Relaxed surfaces of PdAsSe (P213)

Miller indices refer to the conventional cell with roughly a = 6.1 Å. A slab's termination, or an adsorbate's site, needn't be the most stable one. Unless it was free, the lattice is the bulk crystal's, which may come from another functional.

A (100) slab with H added as an adsorbate (As8HPd8Se8), relaxed in RPBE with the first 16 atoms held:
25
Lattice="6.2362 0 0 0 6.2362 0 0 0 25.0722" pbc="T T F"
Se 2.394 0.819 5.866
As 0.806 4.051 5.925
Pd 0.044 0.051 6.683
Pd 3.035 3.253 6.731
Se 5.561 2.51 7.153
As 3.821 5.606 7.216
As 2.391 2.291 9.024
Se 0.743 5.403 9.053
Pd 3.161 6.173 9.688
Pd 0.061 2.957 9.799
As 5.534 0.6 10.431
Se 3.829 3.703 10.446
Se 2.407 0.585 12.126
As 0.703 3.718 12.142
Pd 6.175 6.075 12.773
Pd 3.075 3.054 12.884
Se 5.501 2.282 13.479
As 3.844 5.394 13.543
As 2.452 2.494 15.412
Se 0.777 5.577 15.435
Pd 3.205 0.098 15.913
Pd 0.072 3.222 16.018
As 5.478 0.939 16.552
Se 3.906 3.946 16.77
H 5.799 0.475 17.991

A (100) slab with H added as an adsorbate (As8HPd8Se8), relaxed in RPBE with the first 16 atoms held:
25
Lattice="6.2362 0 0 0 6.2362 0 0 0 25.0722" pbc="T T F"
Se 2.394 0.819 5.866
As 0.806 4.051 5.925
Pd 0.044 0.051 6.683
Pd 3.035 3.253 6.731
Se 5.561 2.51 7.153
As 3.821 5.606 7.216
As 2.391 2.291 9.024
Se 0.743 5.403 9.053
Pd 3.161 6.173 9.688
Pd 0.061 2.957 9.799
As 5.534 0.6 10.431
Se 3.829 3.703 10.446
Se 2.407 0.585 12.126
As 0.703 3.718 12.142
Pd 6.175 6.075 12.773
Pd 3.075 3.054 12.884
Se 5.489 2.307 13.524
As 3.845 5.399 13.533
As 2.422 2.391 15.335
Se 0.672 5.539 15.369
Pd 3.198 0.027 15.844
Pd 6.206 3.002 15.923
As 5.442 0.742 16.713
Se 3.815 3.844 16.71
H 0.464 3.183 17.402
